Relaxed surfaces of Fe2Zr3ScAl6 (R3m)

Miller indices refer to the conventional cell with roughly a = 5.3 Å, c = 25.2 Å. A slab's termination, or an adsorbate's site, needn't be the most stable one. Unless it was free, the lattice is the bulk crystal's, which may come from another functional.

A (10-11) slab (18 Al, 6 Fe, 3 Sc and 9 Zr atoms, net moment 6.7 μB), relaxed in r2SCAN with the first 12 atoms held:
36
Lattice="5.2889 0 0 -2.6445 8.5657 0 0 0 27.6772" pbc="T T F"
Sc 0 0.037 12.007
Al 1.329 2.777 12.29
Al 3.96 2.777 12.29
Al 0 7.018 12.297
Zr 2.644 5.472 12.574
Fe 2.644 0.816 13.417
Zr 0 4.721 14.262
Al 2.644 3.183 14.533
Al -1.32 7.425 14.546
Al 1.32 7.425 14.546
Zr 0 1.582 14.83
Fe 2.644 5.511 15.67
Sc 0 7.805 7.576
Al 2.644 6.158 7.705
Al 1.33 1.94 7.788
Al 3.959 1.94 7.788
Zr 0 4.692 8.197
Fe 0 0.003 8.961
Zr 2.644 3.903 9.761
Al 0 2.376 10.012
Al -1.334 6.605 10.016
Al 1.334 6.605 10.016
Zr 2.644 0.765 10.322
Fe 0 4.698 11.127
Sc 2.644 0.849 16.503
Al 1.31 3.566 16.808
Al 3.979 3.566 16.808
Al 2.644 7.843 16.812
Zr 0 6.252 17.077
Fe 0 1.611 17.937
Zr 2.644 5.55 18.708
Zr 2.644 2.393 19.15
Al -1.311 8.29 19.083
Al 1.311 8.29 19.083
Al 0 3.857 19.169
Fe 0 6.223 19.714

A (10-11) slab (18 Al, 6 Fe, 3 Sc and 9 Zr atoms, net moment 6.6 μB), relaxed in r2SCAN with the first 12 atoms held:
36
Lattice="5.2889 0 0 -2.6445 8.5657 0 0 0 27.6811" pbc="T T F"
Fe 0 4.695 12.007
Sc 0 0.037 12.851
Al 1.329 2.777 13.134
Al 3.96 2.777 13.134
Al 0 7.018 13.141
Zr 2.644 5.472 13.418
Fe 2.644 0.816 14.261
Zr 0 4.721 15.105
Al 2.644 3.183 15.377
Al -1.32 7.425 15.39
Al 1.32 7.425 15.39
Zr 0 1.582 15.674
Fe 2.644 3.959 7.981
Al 2.644 6.327 8.518
Sc 0 7.805 8.453
Al 1.337 1.9 8.625
Al 3.952 1.9 8.625
Zr 0 4.614 8.964
Fe 0 0.019 9.771
Zr 2.644 3.934 10.612
Al 0 2.353 10.874
Al -1.329 6.633 10.862
Al 1.329 6.633 10.862
Zr 2.644 0.773 11.202
Fe 2.644 5.512 16.548
Sc 2.644 0.852 17.369
Al 1.305 3.595 17.651
Al 3.984 3.595 17.651
Al 2.644 7.832 17.666
Zr 0 6.288 17.931
Fe 0 1.645 18.757
Zr 2.644 5.498 19.479
Al -1.319 8.25 19.908
Al 1.319 8.25 19.908
Zr 2.644 2.394 20.004
Al 0 4.032 19.972

A (01-12) slab (18 Al, 6 Fe, 3 Sc and 9 Zr atoms, net moment 6.4 μB), relaxed in r2SCAN with the first 12 atoms held:
36
Lattice="5.2889 0 0 0 8.9646 0 0 0 26.3164" pbc="T T F"
Al 1.329 0.701 11.826
Al 3.96 0.701 11.826
Fe 0 2.926 11.816
Al 1.325 5.145 11.806
Al 3.964 5.145 11.806
Fe 2.644 7.404 11.815
Zr 2.644 2.889 13.426
Zr 0 7.356 13.421
Al 0 4.364 13.964
Al 2.644 8.889 13.969
Zr 0 1.391 14.508
Sc 2.644 5.88 14.51
Al 1.332 2.196 7.492
Al 3.957 2.196 7.492
Al 1.315 6.679 7.48
Al 3.974 6.679 7.48
Fe 2.644 4.407 7.769
Fe 0 8.891 7.777
Zr 0 4.423 8.957
Zr 2.644 8.908 8.978
Al 0 1.522 9.684
Al 2.644 5.984 9.682
Zr 2.644 2.97 10.202
Sc 0 7.442 10.198
Al 1.33 3.568 16.143
Al 3.959 3.568 16.143
Fe 0 5.837 16.115
Al 1.298 8.093 16.124
Al 3.991 8.093 16.124
Fe 2.644 1.344 16.171
Zr 2.644 5.859 17.63
Zr 0 1.347 17.703
Al 2.644 2.85 18.433
Al 0 7.35 18.402
Zr 2.644 8.867 18.588
Sc 0 4.397 18.673

A (11-26) slab (30 Al, 10 Fe, 5 Sc and 15 Zr atoms, net moment 15.8 μB), relaxed in r2SCAN with the first 22 atoms held:
60
Lattice="9.1607 0 0 3.0536 9.9505 0 0 0 25.3654" pbc="T T F"
Fe 1.527 2.167 10.872
Al 2.292 4.636 10.858
Al 6.872 4.634 10.862
Fe 3.054 7.139 10.87
Al 3.813 9.643 10.888
Al 8.394 9.649 10.877
Zr 4.58 2.602 11.145
Zr 6.107 7.564 11.137
Al 9.158 3.932 11.98
Al 10.695 8.943 12.002
Zr 3.054 0.316 12.833
Sc 4.58 5.297 12.836
Fe 6.107 0.762 13.112
Al 2.292 3.228 13.102
Al 6.872 3.231 13.098
Fe 7.634 5.734 13.11
Al 3.813 8.244 13.117
Al 8.394 8.237 13.128
Zr 9.161 1.197 13.385
Zr 10.687 6.158 13.377
Al 4.577 2.527 14.22
Al 6.114 7.538 14.242
Al 7.594 1.877 7.7
Al 9.122 6.859 7.694
Zr 3.02 3.074 8.494
Sc 4.572 8.054 8.453
Al 5.348 1.027 8.567
Al 0.695 1.099 8.602
Al 2.22 6.045 8.587
Al 6.882 5.99 8.562
Fe 6.074 3.472 8.797
Zr 9.128 3.975 8.922
Fe 7.63 8.437 8.852
Zr 10.627 8.95 8.961
Al 3.042 0.381 9.736
Al 4.557 5.331 9.7
Zr 7.633 1.69 10.681
Sc 9.148 6.667 10.673
Sc 9.173 3.901 15.106
Zr 10.688 8.859 15.124
Al 2.305 1.779 15.349
Al 6.874 1.787 15.327
Al 8.402 6.797 15.332
Fe 3.01 4.287 15.426
Al 3.814 6.777 15.363
Fe 4.556 9.258 15.436
Zr 6.137 4.786 15.607
Zr 7.642 9.754 15.639
Al 9.202 1.14 16.529
Al 10.725 6.159 16.554
Zr 6.104 7.521 17.216
Sc 4.61 2.563 17.281
Fe 7.666 3.066 17.335
Fe 9.156 8.043 17.378
Al 6.827 0.481 17.633
Al 2.412 0.439 17.667
Zr 1.601 3.46 17.663
Al 3.949 5.442 17.657
Al 8.322 5.48 17.658
Zr 3.172 8.414 17.719

A (02-21) slab (30 Al, 10 Fe, 5 Sc and 15 Zr atoms, net moment 13.7 μB), relaxed in r2SCAN with the first 20 atoms held:
60
Lattice="5.2889 0 0 -2.6445 16.9261 0 0 0 26.5415" pbc="T T F"
Fe 0 3.925 11.486
Zr 0 8.618 11.911
Al 1.329 1.776 12.062
Al 3.96 1.776 12.062
Al 2.644 10.24 12.051
Zr 0 11.795 12.199
Fe 0 16.513 12.626
Zr 2.644 4.299 13.053
Al 0 5.863 13.198
Al -1.32 14.326 13.193
Al 1.32 14.326 13.193
Sc 2.644 7.467 13.34
Fe 2.644 12.182 13.767
Zr 2.644 16.875 14.192
Al 2.644 1.571 14.332
Al -1.316 10.033 14.343
Al 1.316 10.033 14.343
Zr 0 3.126 14.48
Fe 0 7.843 14.907
Zr 0 12.556 15.334
Al 1.303 2.12 7.546
Al 3.986 2.12 7.546
Fe 2.644 16.882 8.37
Al 2.644 6.255 8.543
Zr 0 4.709 8.585
Al -1.331 14.684 8.622
Al 1.331 14.684 8.622
Sc 0 7.848 8.828
Zr 2.644 0.311 9.452
Fe 0 12.594 9.494
Al 0 2.04 9.793
Al -1.3 10.399 9.753
Al 1.3 10.399 9.753
Zr 2.644 3.532 9.921
Fe 2.644 8.256 10.338
Zr 2.644 12.908 10.669
Al 1.333 6.062 10.883
Al 3.956 6.062 10.883
Al 0 14.605 10.925
Sc 2.644 16.153 11.06
Al 1.33 5.647 15.499
Al 3.959 5.647 15.499
Al 2.644 14.154 15.496
Sc 0 15.735 15.626
Fe 2.644 3.503 16.077
Zr 2.644 8.21 16.356
Al 1.297 1.353 16.613
Al 3.992 1.353 16.613
Al 0 9.719 16.701
Zr 2.644 11.452 16.704
Fe 2.644 16.116 17.206
Zr 0 3.901 17.559
Sc 0 7.024 17.788
Al -1.311 13.999 17.812
Al 1.311 13.999 17.812
Al 2.644 5.52 17.896
Fe 0 11.837 17.892
Zr 0 16.589 18.602
Zr 2.644 2.71 18.795
Al 0 1.212 18.986

A (10-14) slab (18 Al, 6 Fe, 3 Sc and 9 Zr atoms, net moment 7.8 μB), relaxed in r2SCAN with the first 12 atoms held:
36
Lattice="5.2889 0 0 0 10.4085 0 0 0 25.2165" pbc="T T F"
Al 0 2.417 11.242
Fe 0 5.033 11.228
Al 0 7.65 11.209
Fe 0 10.241 11.226
Zr 2.644 1.144 12.161
Zr 2.644 6.335 12.17
Al 1.32 3.758 13.093
Al 3.969 3.758 13.093
Al 1.329 9 13.072
Al 3.96 9 13.072
Zr 0 1.198 14.007
Sc 0 6.408 14.003
Al 2.644 4.959 7.504
Al 2.644 10.17 7.505
Fe 2.644 7.708 7.741
Fe 2.644 2.498 7.759
Zr 0 3.703 8.524
Zr 0 8.91 8.487
Al 1.322 1.069 9.409
Al 3.967 1.069 9.409
Al 1.318 6.305 9.398
Al 3.971 6.305 9.398
Sc 2.644 3.739 10.297
Zr 2.644 8.934 10.29
Al 2.644 5.154 14.925
Al 2.644 10.37 14.911
Fe 2.644 2.573 15.018
Fe 2.644 7.735 14.962
Zr 0 9 15.844
Zr 0 3.798 15.895
Al 1.296 1.235 16.822
Al 3.993 1.235 16.822
Al 1.308 6.434 16.829
Al 3.98 6.434 16.829
Zr 2.644 3.778 17.459
Sc 2.644 8.989 17.508

A (11-20) slab (24 Al, 8 Fe, 4 Sc and 12 Zr atoms, net moment 9.2 μB), relaxed in r2SCAN:
48
Lattice="8.9646 0 0 -3.1203 8.6129 0 0 0 25.5724" pbc="T T F"
Al 0.727 4.194 7.619
Al 5.132 4.422 7.613
Al 5.897 2.143 8.761
Al -0.035 6.452 8.787
Zr 2.94 2.745 8.937
Fe 7.409 4.283 8.948
Zr 2.888 5.86 8.916
Sc 5.918 6.922 8.866
Zr -0.092 1.755 8.966
Fe 4.479 0.003 9.205
Al 2.155 0.016 9.998
Al 3.677 8.588 9.991
Al 5.153 4.264 10.197
Al 0.707 4.355 10.21
Fe 8.956 0.016 11.418
Zr -1.592 5.904 11.446
Zr 4.433 1.596 11.464
Al 1.469 2.156 11.486
Sc 7.426 2.692 11.495
Fe 2.932 4.306 11.485
Al 4.382 6.456 11.465
Zr 1.402 7.002 11.476
Al 6.717 0.009 12.731
Al -0.873 8.601 12.716
Al 5.157 4.315 12.841
Al 0.687 4.294 12.856
Fe 4.492 -0.001 14.088
Zr -0.032 1.598 14.126
Al 5.942 2.15 14.108
Zr 2.962 2.695 14.096
Zr 2.873 5.903 14.109
Al -0.092 6.463 14.087
Sc 5.865 6.998 14.077
Fe 7.396 4.322 14.154
Al 2.267 0.049 15.363
Al 3.593 8.57 15.376
Al 0.595 4.323 15.575
Al 5.238 4.282 15.582
Fe 2.919 4.31 16.367
Zr -1.653 6.062 16.606
Zr 1.38 7.052 16.636
Fe 5.849 8.589 16.625
Zr 4.448 1.554 16.656
Sc 7.478 2.615 16.707
Al 1.525 2.145 16.786
Al 4.337 6.45 16.812
Al 6.692 0.116 17.959
Al -0.833 8.501 17.953

A (11-23) slab (30 Al, 10 Fe, 5 Sc and 15 Zr atoms, net moment 16.3 μB), relaxed in r2SCAN with the first 24 atoms held:
60
Lattice="8.9646 0 0 1.5602 9.0269 0 0 0 27.1459" pbc="T T F"
Al 5.924 1.299 11.287
Al 2.261 5.8 11.297
Al 6.705 5.812 11.282
Zr 2.951 1.039 11.765
Fe 4.486 6.972 11.923
Zr 4.449 3.879 12.076
Al 6.705 8.141 12.546
Al 1.485 3.621 12.553
Al 2.261 8.135 12.565
Sc 7.44 3.362 13.029
Fe 7.404 0.27 13.183
Zr 8.916 6.206 13.333
Al 0.701 1.421 13.821
Al 5.145 1.433 13.805
Al 5.924 5.947 13.811
Zr 2.951 5.688 14.288
Fe 2.926 2.593 14.446
Zr 4.449 8.528 14.6
Al 0.701 3.756 15.088
Al 5.145 3.762 15.07
Al 1.485 8.269 15.076
Sc 7.44 8.011 15.552
Fe 7.404 4.918 15.706
Zr 7.356 1.827 15.856
Al 3.005 3.539 7.591
Al 3.7 7.707 7.604
Al 8.452 7.861 7.627
Sc 8.984 3.12 8.088
Zr 1.519 5.976 8.43
Fe 10.496 9.003 8.375
Al 2.284 1.151 8.631
Al 6.665 1.14 8.714
Al 7.517 5.749 8.736
Zr 4.495 5.409 9.279
Fe 4.454 2.347 9.43
Zr 6.001 8.291 9.499
Al 6.696 3.504 9.989
Al 2.239 3.45 10.066
Al 3.086 8.024 10.083
Fe 8.961 4.631 10.633
Sc 8.985 7.756 10.576
Zr 8.888 1.544 10.758
Al 4.334 1.574 16.32
Al 5.135 6.071 16.344
Al 9.655 6.069 16.31
Zr 1.414 1.263 16.817
Fe 2.918 7.219 17.021
Zr 2.887 4.124 17.126
Al 5.185 8.391 17.592
Al 8.8 3.924 17.668
Al 9.667 8.379 17.703
Fe 5.923 0.613 18.057
Sc 5.893 3.587 18.065
Zr 7.384 6.504 18.204
Al 3.707 1.7 18.915
Al 8.11 1.658 18.933
Al 4.427 6.126 18.925
Fe 1.471 2.774 19.122
Zr 1.589 5.957 19.096
Zr 2.997 8.747 19.465
